Relaxed structures: amorphous Si88Ba6Ge6 oxide

A learned potential made each cell by melting and quenching, and DFT then relaxed it at 0 K.

A cell of the glass, with its volume free (Ba2Ge2O66Si30), relaxed in r2SCAN+rVV10:
100
Lattice="11.3976 0 0 0 11.3976 0 0 0 11.3976" pbc="T T T"
Si 4.414 7.311 0.148
O 11.166 0.063 0.276
O 0.357 7.247 0.299
O 7.66 6.33 0.381
Si 5.854 9.945 0.445
O 4.611 8.898 0.48
Si 9.592 11.145 0.647
Si 9.453 2.672 0.867
Si 1.73 7.858 0.934
O 8.312 3.802 0.966
O 8.906 1.162 1.079
O 1.538 9.478 1.081
O 4.601 6.232 1.338
Si 8.016 5.291 1.572
O 9.676 10.086 1.857
O 6.178 10.124 2.037
O 10.473 2.869 2.131
O 9.321 5.762 2.375
O 6.73 5.25 2.549
O 2.159 7.518 2.458
Si 5.371 6.099 2.749
O 0.223 0.565 2.968
O 7.918 8.561 3.09
O 5.578 7.65 3.163
Si 6.402 9.016 3.208
Si 9.372 9.226 3.165
Si 10.89 1.98 3.395
O 10.329 7.966 3.396
Si 9.771 6.441 3.783
Si 2.194 8.364 3.84
O 1.175 9.636 3.847
O 4.488 5.41 3.881
O 11.211 5.768 4.219
O 3.558 9.188 4.176
Si 1.064 11.2 4.154
O 0.576 2.771 4.287
O 9.641 1.49 4.398
O 3.133 3.288 4.394
O 9.322 10.242 4.427
O 2.338 0.754 4.503
O 6.034 9.69 4.666
Si 2.002 2.316 4.931
Si 4.399 4.177 4.934
O 8.747 6.31 4.978
O 1.917 7.241 4.972
O 5.68 3.285 5.098
Si 9.92 0.088 5.226
Si 4.601 9.404 5.383
Si 0.646 6.358 5.451
O 0.108 11.346 5.472
Ba 6.744 1.45 6.093
O 3.887 4.851 6.342
O 11.169 7.409 6.381
O 4.401 8.122 6.351
O 4.417 10.716 6.373
O 0.937 5.137 6.45
O 1.821 2.404 6.552
O 9.197 0.093 6.677
Ba 8.908 5.669 7.32
Ge 1.217 3.76 7.47
O 1.942 8.353 7.578
O 11.022 9.726 7.619
O 7.475 3.306 7.688
Si 3.532 8.021 7.735
Si 0.324 8.267 7.653
Si 3.835 4.973 7.941
Si 9.803 10.73 8.026
Si 4.186 10.794 7.994
O 11.007 3.407 8.16
O 2.832 0.213 8.332
O 3.771 6.557 8.321
O 2.467 4.306 8.541
O 5.436 0.279 8.599
O 5.058 4.174 8.605
O 4.124 9.286 8.608
O 8.618 9.785 8.577
O 10.344 0.592 8.905
Si 6.574 3.679 8.941
O 11.222 7.354 8.938
O 7.778 7.538 9.34
Ge 10.962 2.131 9.413
O 1.299 2.022 9.593
O 7.257 5.002 9.62
Si 2.542 1.017 9.725
Si 5.405 1.126 10.045
O 6.436 2.365 9.952
O 3.91 1.761 10.148
Si 8.321 9.103 10.088
O 0.477 9.428 10.182
Si 7.014 6.475 10.298
O 5.422 6.803 10.391
Si 11.077 8.014 10.437
O 10.178 2.809 10.802
O 9.565 8.275 10.813
O 8.781 10.614 10.804
O 2.244 11.328 10.865
O 6.914 9.135 10.955
O 5.61 0.037 11.224
O 2.817 7.312 11.248
Si 0.988 10.461 11.329

A cell of the glass, with its volume free (Ba2Ge2O66Si30), relaxed in r2SCAN+rVV10:
100
Lattice="11.3207 0 0 0 11.3207 0 0 0 11.3207" pbc="T T T"
O 0.836 6.019 0.028
Si 10.489 2.796 0.076
Ge 2.454 5.372 0.14
O 4.881 3.042 0.281
O 2.712 9.529 0.256
O 9.523 4.068 0.47
O 3.488 6.781 0.553
O 10.081 7.396 0.618
Si 8.133 4.681 1.027
O 7.719 0.119 1.133
Si 6.07 0.108 1.23
Si 8.743 10.157 1.228
O 11.148 2.065 1.343
Si 0.095 6.783 1.256
Ge 2.73 8.211 1.362
O 2.444 4.355 1.532
O 10.226 10.824 1.465
O 7.088 3.613 1.613
Si 5.604 2.973 1.753
O 1.089 7.924 1.832
O 5.576 10.06 1.807
Ba 6.332 7.728 1.981
O 5.781 1.431 2.213
Si 10.801 0.764 2.263
O 8.46 5.639 2.313
O 8.27 9.194 2.399
O 11.073 5.783 2.48
O 4.711 3.848 2.784
O 3.667 8.47 2.829
Si 3.084 3.925 2.947
O 0.842 0.429 3.068
O 9.672 1.354 3.315
O 2.486 2.489 3.283
Si 9.74 5.455 3.328
O 9.76 3.94 3.857
Si 1.539 1.476 4.107
O 2.746 4.989 4.109
Ba 7.442 11.103 4.244
Si 10.073 2.471 4.441
Si 3.362 8.361 4.443
O 9.575 6.497 4.524
O 2.001 7.473 4.555
O 0.317 2.326 4.799
O 4.62 7.422 5.028
O 5.134 0.179 5.137
O 2.421 0.76 5.195
Si 2.074 5.983 5.183
O 3.253 9.669 5.34
O 9.681 10.408 5.292
O 9.091 2.199 5.68
O 0.666 5.466 5.734
Si 3.71 11.228 5.715
O 7.594 5.998 6.099
Si 9.104 6.572 6.066
O 2.96 6.137 6.541
Si 4.483 6.662 6.495
O 9.231 8.074 6.549
Si 9.925 9.578 6.588
O 5.291 5.288 6.706
O 7.059 3.4 6.759
Si 8.093 2.168 6.929
O 7.381 0.687 6.968
Si 6.817 4.961 7.072
O 9.89 5.568 7.084
O 0.124 9.36 7.193
O 3.564 0.213 7.34
Si 0.176 5.589 7.29
O 4.849 7.714 7.646
O 9.134 10.215 7.885
O 0.655 6.933 8.035
O 6.56 9.639 8.049
O 0.682 4.328 8.117
Si 7.673 10.81 8.085
O 8.857 2.339 8.341
Si 0.617 8.494 8.463
Si 3.256 1.103 8.637
O 2.098 2.243 8.575
O 7.171 5.304 8.623
Si 5.573 8.588 8.785
O 2.075 8.945 8.994
O 4.592 1.936 9.097
Si 1.463 3.549 9.278
O 7.684 0.236 9.509
O 8.871 7.113 9.639
Si 8.262 1.722 9.728
O 4.526 9.372 9.695
O 2.792 0.069 9.803
Si 7.446 6.374 9.791
O 6.323 7.549 9.807
O 10.967 8.671 9.755
O 2.647 4.474 9.977
Si 3.004 9.806 10.003
O 6.964 2.587 10.178
Si 5.447 2.023 10.449
O 0.366 3.215 10.421
Si 9.683 8.178 10.567
O 9.49 1.718 10.742
O 5.459 0.548 11.109
O 8.752 9.391 11.086
O 7.383 5.653 11.263

A cell of the glass, with its volume free (Ba2Ge2O66Si30), relaxed in r2SCAN+rVV10:
100
Lattice="11.7359 0 0 0 11.7359 0 0 0 11.7359" pbc="T T T"
Si 3.597 2.941 0.022
Si 9.586 10.47 0.081
O 9.498 2.245 0.232
O 8.702 5.66 0.282
Ge 0.64 6.192 0.278
O 10.174 9.009 0.442
Si 7.549 4.713 0.932
O 3.046 1.72 0.962
O 3.923 10.914 0.958
O 4.209 3.973 1.093
Si 4.738 5.517 1.118
O 1.668 5.283 1.365
O 11.287 6.901 1.437
O 9.734 11.341 1.439
O 6.309 5.6 1.469
Si 3.88 0.577 1.729
Si 11.001 8.444 1.701
Ge 9.717 2.99 1.839
O 0.741 9.164 1.913
O 11.173 3.823 1.96
O 5.406 1.012 2.116
O 8.19 3.832 2.127
O 3.917 6.382 2.201
Si 2.443 5.872 2.706
Si 9.288 0.126 2.913
O 9.757 1.666 3.036
O 3.048 0.343 3.124
O 10.171 8.624 3.087
O 7.673 11.725 3.15
Si 1.53 8.784 3.308
Ba 1.064 2.706 3.427
O 1.722 7.181 3.381
Si 6.153 0.428 3.453
O 2.99 9.455 3.459
O 2.604 4.669 3.716
O 5.222 10.896 3.949
Si 3.594 10.817 4.049
O 10.113 11.037 4.052
Si 10.643 9.524 4.362
O 0.536 9.389 4.46
O 6.058 1.58 4.599
O 3.025 11.071 5.524
O 10.055 8.988 5.744
O 0.948 3.796 5.834
Si 5.55 1.723 6.129
Ba 3.298 4.859 6.098
O 3.909 1.706 6.246
O 1.315 1.265 6.275
Si 2.754 0.562 6.531
O 5.967 3.207 6.65
O 4.554 6.887 6.743
O 7.982 10.176 6.767
O 6.062 0.414 6.94
Si 0.661 2.679 6.893
Si 9.112 9.026 7.045
O 8.537 1.026 7.054
O 10.808 2.457 7.171
O 8.434 7.577 7.21
Si 7.493 11.566 7.433
O 7.573 5.086 7.787
Si 9.892 1.344 7.876
O 10.777 0.001 7.959
Si 6.334 4.058 8.013
O 2.827 11.696 8.009
Si 4.922 6.658 8.247
O 1.44 2.947 8.328
O 5.038 4.957 8.436
Si 7.828 6.611 8.354
O 10.009 9.326 8.386
O 6.377 7.177 8.82
Si 10.908 10.52 9.016
O 7.455 11.262 9.005
O 6.662 2.897 9.088
O 0.769 10.258 9.065
O 3.737 7.219 9.228
Si 2.003 11.279 9.333
O 9.478 1.694 9.391
O 8.901 6.613 9.571
Si 1.315 2.522 9.895
O 1.528 0.922 10.039
O 9.387 4.124 10.048
O 2.993 10.51 10.295
Si 10.006 2.714 10.516
O 11.609 2.844 10.49
O 10.42 10.953 10.51
Si 6.992 11.287 10.542
Si 6.365 2.53 10.636
Si 9.573 5.61 10.643
O 5.561 10.581 10.676
O 4.759 2.38 10.797
O 2.377 3.375 10.787
O 11.187 5.802 10.794
Si 3.456 7.23 10.814
O 6.973 1.092 11.029
O 1.859 7.107 11.116
Si 4.159 10.126 11.304
O 4.377 6.018 11.366
O 8.023 10.43 11.435
O 6.917 3.723 11.545
O 4.055 8.549 11.551

A cell of the glass, with its volume free (Ba2Ge2O66Si30), relaxed in r2SCAN+rVV10:
100
Lattice="11.3613 0 0 0 11.3613 0 0 0 11.3613" pbc="T T T"
Si 2.01 2.049 0.051
Si 11.07 5.335 0.126
Si 8.944 7.198 0.067
O 10.524 6.836 0.31
O 6.254 8.758 0.351
O 8.152 5.842 0.553
Si 4.742 8.187 0.612
O 6.319 3.59 0.901
Si 7.514 9.582 0.883
O 1.684 9.719 0.916
O 9.953 1.817 0.966
O 8.686 8.466 1.013
O 4.562 6.724 1.178
O 10.821 4.397 1.445
O 2.092 2.207 1.682
O 4.146 9.275 1.683
Si 9.977 3.097 1.942
O 8.489 3.651 2.185
Si 2.692 9.684 2.198
O 7.238 10.342 2.272
Si 6.947 3.181 2.366
Ba 3.419 5.078 2.518
O 6.844 1.594 2.636
O 2.874 11.208 2.784
O 0.401 0.558 2.894
Si 1.918 1.127 2.923
Si 7.553 0.244 3.206
O 9.149 0.467 3.313
O 2.095 8.63 3.258
O 10.55 2.707 3.41
O 6.173 4.026 3.527
O 10.849 7.888 3.658
Si 10.528 1.106 3.806
O 2.235 2.008 4.245
Ba 10.083 5.59 4.199
O 1.578 5.339 4.308
Si 0.789 8.508 4.274
O 7.001 11.266 4.684
O 0.694 10.016 4.887
O 7.163 8.613 5.045
O 8.366 3.89 5.062
Si 6.871 4.33 5.056
O 6.754 5.97 5.228
O 10.822 0.849 5.364
O 1.273 7.655 5.595
Si 1.557 6.071 5.719
Si 7.345 10.08 5.723
Si 2.126 2.037 5.875
Si 6.529 7.403 5.932
O 4.929 7.751 5.925
Si 0.466 11.091 6.029
O 5.878 3.586 6.111
O 8.88 10.183 6.226
O 1.848 0.52 6.4
O 3.444 2.739 6.442
O 0.889 2.927 6.389
O 2.943 5.991 6.567
O 0.334 5.417 6.667
O 6.356 10.222 6.994
Si 4.921 2.748 7.087
Si 3.995 7.103 7.079
O 5.286 1.202 7.295
O 7.305 7.538 7.382
O 11.189 10.434 7.362
Si 0.351 3.987 7.459
Si 9.749 9.717 7.51
O 9.827 8.093 7.64
O 5.145 6.213 7.805
O 10.244 3.494 7.986
O 3.338 8.26 7.982
O 8.871 5.621 8.14
Si 5.739 11.239 8.086
Si 8.608 7.208 8.28
O 4.914 3.443 8.564
O 1.34 4.102 8.74
O 4.524 10.487 8.847
O 9.007 10.186 8.855
Si 9.323 4.343 9.019
O 6.902 0.379 9.109
Ge 4.875 5.103 9.077
Si 3.516 9.259 9.243
O 2.026 9.836 9.615
O 3.314 5.576 9.669
O 8.05 3.723 9.844
Si 8.309 11.311 9.76
O 9.398 1.17 9.902
O 8.543 7.509 9.88
Si 2.155 4.551 10.044
O 10.338 4.741 10.205
O 6.019 5.564 10.268
O 4.042 8.436 10.511
O 0.51 2.252 10.778
O 2.861 3.265 10.785
Si 1.523 10.595 10.945
O 11.33 11.113 10.94
O 2.49 0.564 11.045
Si 10.617 1.214 10.964
Ge 7.177 4.622 11.116
O 1.298 5.297 11.215
O 8.026 10.737 11.231

A cell of the glass, with its volume free (Ba2Ge2O66Si30), relaxed in r2SCAN+rVV10:
100
Lattice="11.3892 0 0 0 11.3892 0 0 0 11.3892" pbc="T T T"
O 3.078 6.911 0.076
O 6.816 9.115 0.073
O 8.91 7.578 0.211
O 10.262 11.2 0.219
O 8.186 2.738 0.336
O 3.844 3.832 0.556
O 2.819 1.476 1.002
Si 7.931 8.551 1.093
O 4.245 8.974 1.208
Si 9.772 10.995 1.741
O 9.888 3.776 1.775
O 8.655 9.829 1.755
Si 8.754 2.593 1.893
O 9.235 1.077 2.147
O 0.999 3.088 2.123
Si 3.913 4.26 2.124
O 7.168 7.74 2.268
Si 2.238 2.071 2.42
O 2.924 5.488 2.415
O 2.174 7.969 2.529
Si 11.229 4.129 2.613
O 0.378 5.694 2.558
O 5.367 4.694 2.698
Si 3.616 8.756 2.68
O 10.959 10.54 2.723
O 3.456 2.978 3.013
Si 1.768 6.457 2.974
O 7.778 2.818 3.222
O 3.456 10.208 3.323
O 1.861 0.931 3.463
O 4.745 7.919 3.489
Si 6.373 7.825 3.666
O 10.697 3.779 4.081
Si 5.552 5.085 4.267
Si 2.539 11.106 4.303
O 6.54 6.358 4.385
Ge 10.987 10.234 4.465
O 1.869 6.589 4.617
O 6.965 9.015 4.566
Ge 7.144 2.493 4.839
O 1.347 10.181 4.852
O 6.08 1.126 4.972
O 4.112 5.247 4.986
O 10.313 0.392 5.102
O 10.335 8.816 5.098
O 6.284 3.973 5.178
O 1.597 4.116 5.206
O 3.53 0.352 5.417
Si 2.581 5.371 5.428
Si 11.347 4.05 5.535
Si 5.034 0.409 6.029
O 10.622 5.27 6.233
Si 6.764 9.209 6.196
O 8.09 2.602 6.35
O 11.248 2.657 6.307
O 5.528 10.302 6.324
Si 10.835 1.134 6.431
O 0.739 0.308 6.919
Ba 11.357 7.543 6.944
O 6.568 7.8 6.866
O 8.062 10.022 6.853
O 2.508 5.661 7.024
Ba 7.934 5.769 7.04
O 4.93 1.316 7.392
O 9.786 1.164 7.67
Si 8.383 1.941 7.828
O 3.169 3.144 7.784
Si 2.426 4.513 8.173
O 7.401 0.762 8.316
O 1.502 9.606 8.315
Si 1.332 11.244 8.316
Si 3.782 1.773 8.428
Si 7.87 10.59 8.359
O 2.73 0.562 8.562
O 0.863 4.257 8.589
O 9.58 6.849 8.923
O 8.347 3.11 8.973
O 6.639 9.788 9.006
O 9.186 10.402 9.29
O 1.484 7.262 9.44
O 0.264 0.165 9.494
O 3.12 5.192 9.476
O 7.121 7.175 9.728
Si 1.309 8.841 9.749
O 4.185 2.08 9.99
O 4.755 8.339 10.041
Si 6.352 8.575 10.009
Si 0.577 3.871 10.162
Si 8.652 6.724 10.206
Si 10.52 10.597 10.164
O 11.211 9.122 10.28
O 10.478 3.364 10.422
Si 2.173 6.125 10.407
O 1.724 2.79 10.515
Si 8.857 3.589 10.481
O 8.48 5.141 10.63
O 2.432 9.353 10.773
O 0.971 5.219 11.025
Si 3.178 2.527 11.193
Si 3.678 8.414 11.223

A cell of the glass, with its volume free (Ba2Ge2O66Si30), relaxed in r2SCAN+rVV10:
100
Lattice="11.5967 0 0 0 11.5967 0 0 0 11.5967" pbc="T T T"
Si 0.691 0.799 0.036
Si 3.384 7.751 0.025
Si 1.42 9.591 0.204
O 4.781 8.484 0.259
O 0.442 8.349 0.632
O 5.537 2.047 0.659
O 8.657 3.094 0.878
O 5.604 11.027 1.043
O 7.095 8.888 1.139
Si 5.585 9.422 1.304
Ba 3.794 3.818 1.391
O 0.653 5.555 1.413
O 2.647 7.287 1.441
O 2.323 10.197 1.455
O 1.26 0.937 1.559
Si 1.026 7.165 1.596
Si 5.374 0.909 1.754
O 9.341 7.882 1.997
O 3.779 0.877 2.15
Si 9.446 2.543 2.182
O 10.891 3.297 2.213
Si 2.409 0.019 2.27
O 9.786 0.962 2.382
Si 8.083 8.807 2.404
Si 11.422 4.748 2.621
O 8.614 10.275 2.732
O 4.994 9.149 2.792
O 10.116 5.622 3.004
O 0.29 7.53 2.996
O 6.231 1.216 3.125
Si 10.274 7.227 3.122
O 8.375 2.876 3.368
Si 9.403 11.432 3.496
O 7.226 8.187 3.649
O 4.185 4.258 3.734
O 2.226 11.364 3.835
O 0.818 4.637 3.881
O 5.031 6.713 3.912
Si 5.628 8.201 3.967
Si 7.397 1.796 4.113
O 10.705 10.788 4.233
O 8.359 0.543 4.523
O 9.805 7.791 4.53
Si 4.202 5.522 4.674
O 2.685 6.107 4.987
Si 1.271 5.397 5.255
Si 2.244 0.325 5.351
O 1.853 1.904 5.362
O 5.282 8.848 5.386
O 6.907 2.53 5.484
O 0.181 6.484 5.73
Si 11.173 10.538 5.788
Si 10.605 7.569 5.915
O 1.052 11.107 6.082
O 3.628 0.184 6.152
O 4.818 5.381 6.216
O 11.176 9.009 6.303
O 1.318 4.259 6.405
O 8.638 4.383 6.463
O 11.182 2.233 6.631
Si 1.146 2.67 6.596
O 10.096 11.353 6.645
Si 7.762 3.032 6.772
O 9.481 6.988 6.909
Si 4.934 8.989 6.95
O 8.69 1.815 7.267
O 3.419 9.506 7.334
Si 10.174 1.19 7.361
Si 9.114 5.549 7.507
O 5.613 10.398 7.477
Si 4.028 11.058 7.582
Si 4.585 6.083 7.653
O 5.223 7.572 7.67
O 1.847 2.268 8.011
O 6.804 3.363 8.067
O 2.995 6.095 8.073
O 10.423 5.044 8.297
O 7.865 5.772 8.507
O 3.921 0.326 8.876
O 10.681 0.886 8.86
O 5.301 5.279 8.883
Si 6.788 4.693 9.036
Si 1.658 2.7 9.547
Ge 2.445 5.583 9.638
O 0.201 3.381 9.715
Si 11.1 4.827 9.737
Ba 6.168 0.859 9.911
O 8.852 2.552 9.941
O 0.736 5.907 9.943
O 2.746 3.872 9.974
Ge 9.628 0.965 10.269
O 8.408 11.445 10.528
O 7.203 4.362 10.582
O 1.771 1.565 10.683
O 3.491 6.335 10.838
O 2.47 8.827 10.819
O 9.908 4.828 10.857
Si 8.678 3.741 11.006
O 0.629 10.828 11.173
O 10.806 1.39 11.531
